Relaxed structures from a DFT study of AlF adsorbed on Ru(0001)

They can include metastable forms and reference structures, such as a clean host or a free molecule. Learned potentials proposed many of the starting structures, and made any amorphous part.

A slab (AlFRu64), relaxed in rev-vdW-DF2 with the first 32 atoms held:
66
Lattice="10.8425 0 0 -5.4212 9.3898 0 0 0 22.5" pbc="T T F"
Ru 0 1.565 6
Ru 2.711 1.565 6
Ru 5.421 1.565 6
Ru 8.132 1.565 6
Ru -1.355 3.912 6
Ru 1.355 3.912 6
Ru 4.066 3.912 6
Ru 6.777 3.912 6
Ru -2.711 6.26 6
Ru 0 6.26 6
Ru 2.711 6.26 6
Ru 5.421 6.26 6
Ru -4.066 8.607 6
Ru -1.355 8.607 6
Ru 1.355 8.607 6
Ru 4.066 8.607 6
Ru 1.355 0.783 8.138
Ru 4.066 0.783 8.138
Ru 6.777 0.783 8.138
Ru 9.487 0.783 8.138
Ru 0 3.13 8.138
Ru 2.711 3.13 8.138
Ru 5.421 3.13 8.138
Ru 8.132 3.13 8.138
Ru -1.355 5.477 8.138
Ru 1.355 5.477 8.138
Ru 4.066 5.477 8.138
Ru 6.777 5.477 8.138
Ru -2.711 7.825 8.138
Ru 0 7.825 8.138
Ru 2.711 7.825 8.138
Ru 5.421 7.825 8.138
Ru 0.001 1.555 10.257
Ru 2.716 1.562 10.268
Ru 5.427 1.562 10.27
Ru 8.141 1.556 10.258
Ru -1.35 3.909 10.284
Ru 1.364 3.916 10.257
Ru 4.073 3.91 10.271
Ru 6.779 3.913 10.255
Ru -2.71 6.257 10.255
Ru 0.012 6.256 10.257
Ru 2.722 6.259 10.28
Ru 5.422 6.259 10.28
Ru -4.06 8.602 10.271
Ru -1.35 8.604 10.27
Ru 1.363 8.603 10.268
Ru 4.072 8.598 10.28
Ru 1.354 0.787 12.331
Ru 4.066 0.783 12.328
Ru 6.782 0.785 12.331
Ru 9.491 0.781 12.337
Ru 0.048 3.102 12.349
Ru 2.706 3.128 12.331
Ru 5.43 3.131 12.332
Ru 1.359 5.475 12.337
Ru 4.069 5.47 12.336
Ru 6.781 5.475 12.337
Ru -2.707 7.817 12.332
Ru 0.001 7.819 12.331
Ru 2.71 7.825 12.336
Ru 5.429 7.826 12.336
Ru 8.09 3.104 12.35
Ru -1.354 5.527 12.35
Al -1.349 3.91 14.319
F -1.346 3.91 15.975

A slab (AlFRu64), relaxed in rev-vdW-DF2 with the first 32 atoms held:
66
Lattice="10.8425 0 0 -5.4212 9.3898 0 0 0 22.5" pbc="T T F"
Ru 0 1.565 6
Ru 2.711 1.565 6
Ru 5.421 1.565 6
Ru 8.132 1.565 6
Ru -1.355 3.912 6
Ru 1.355 3.912 6
Ru 4.066 3.912 6
Ru 6.777 3.912 6
Ru -2.711 6.26 6
Ru 0 6.26 6
Ru 2.711 6.26 6
Ru 5.421 6.26 6
Ru -4.066 8.607 6
Ru -1.355 8.607 6
Ru 1.355 8.607 6
Ru 4.066 8.607 6
Ru 1.355 0.783 8.138
Ru 4.066 0.783 8.138
Ru 6.777 0.783 8.138
Ru 9.487 0.783 8.138
Ru 0 3.13 8.138
Ru 2.711 3.13 8.138
Ru 5.421 3.13 8.138
Ru 8.132 3.13 8.138
Ru -1.355 5.477 8.138
Ru 1.355 5.477 8.138
Ru 4.066 5.477 8.138
Ru 6.777 5.477 8.138
Ru -2.711 7.825 8.138
Ru 0 7.825 8.138
Ru 2.711 7.825 8.138
Ru 5.421 7.825 8.138
Ru 0.007 1.561 10.268
Ru 2.717 1.556 10.28
Ru 5.427 1.56 10.271
Ru 8.137 1.561 10.27
Ru -1.349 3.91 10.27
Ru 1.365 3.904 10.257
Ru 4.067 3.903 10.257
Ru 6.782 3.909 10.268
Ru -2.703 6.258 10.271
Ru 0.002 6.261 10.255
Ru 2.716 6.257 10.284
Ru 5.43 6.264 10.257
Ru -4.055 8.606 10.28
Ru -1.355 8.607 10.28
Ru 1.356 8.605 10.255
Ru 4.078 8.604 10.257
Ru 1.355 0.783 12.336
Ru 4.073 0.784 12.337
Ru 6.78 0.775 12.332
Ru 9.488 0.777 12.331
Ru 0.005 3.132 12.331
Ru 2.714 3.128 12.337
Ru 5.42 3.135 12.331
Ru 8.131 3.13 12.328
Ru -1.347 5.478 12.332
Ru 1.313 5.451 12.35
Ru 4.113 5.45 12.349
Ru 6.772 5.476 12.331
Ru -2.708 7.818 12.336
Ru 0.004 7.822 12.337
Ru 5.424 7.823 12.337
Ru 2.712 7.875 12.35
Al 2.715 6.256 14.319
F 2.713 6.256 15.976

A slab (AlFRu64), relaxed in rev-vdW-DF2 with the first 32 atoms held:
66
Lattice="10.8425 0 0 -5.4212 9.3898 0 0 0 22.5" pbc="T T F"
Ru 0 1.565 6
Ru 2.711 1.565 6
Ru 5.421 1.565 6
Ru 8.132 1.565 6
Ru -1.355 3.912 6
Ru 1.355 3.912 6
Ru 4.066 3.912 6
Ru 6.777 3.912 6
Ru -2.711 6.26 6
Ru 0 6.26 6
Ru 2.711 6.26 6
Ru 5.421 6.26 6
Ru -4.066 8.607 6
Ru -1.355 8.607 6
Ru 1.355 8.607 6
Ru 4.066 8.607 6
Ru 1.355 0.783 8.138
Ru 4.066 0.783 8.138
Ru 6.777 0.783 8.138
Ru 9.487 0.783 8.138
Ru 0 3.13 8.138
Ru 2.711 3.13 8.138
Ru 5.421 3.13 8.138
Ru 8.132 3.13 8.138
Ru -1.355 5.477 8.138
Ru 1.355 5.477 8.138
Ru 4.066 5.477 8.138
Ru 6.777 5.477 8.138
Ru -2.711 7.825 8.138
Ru 0 7.825 8.138
Ru 2.711 7.825 8.138
Ru 5.421 7.825 8.138
Ru 0.01 1.562 10.27
Ru 2.714 1.561 10.27
Ru 5.427 1.561 10.265
Ru 8.136 1.563 10.264
Ru -1.343 3.913 10.252
Ru 1.363 3.911 10.277
Ru 4.066 3.912 10.25
Ru 6.783 3.909 10.264
Ru -2.704 6.257 10.27
Ru 0.009 6.255 10.274
Ru 2.716 6.254 10.277
Ru 5.427 6.259 10.27
Ru -4.061 8.604 10.271
Ru -1.35 8.602 10.27
Ru 1.361 8.596 10.252
Ru 4.074 8.6 10.27
Ru 6.782 0.739 12.349
Ru 1.356 0.783 12.333
Ru 4.074 0.786 12.338
Ru 9.485 0.783 12.337
Ru 0 3.123 12.331
Ru 2.716 3.122 12.332
Ru 5.39 3.148 12.349
Ru 8.171 3.147 12.349
Ru -1.355 5.477 12.332
Ru 1.359 5.475 12.335
Ru 4.076 5.477 12.332
Ru 6.777 5.469 12.338
Ru -2.708 7.823 12.331
Ru 0 7.825 12.332
Ru 2.717 7.829 12.331
Ru 5.421 7.824 12.333
Al 6.782 2.345 14.336
F 6.783 2.346 15.993
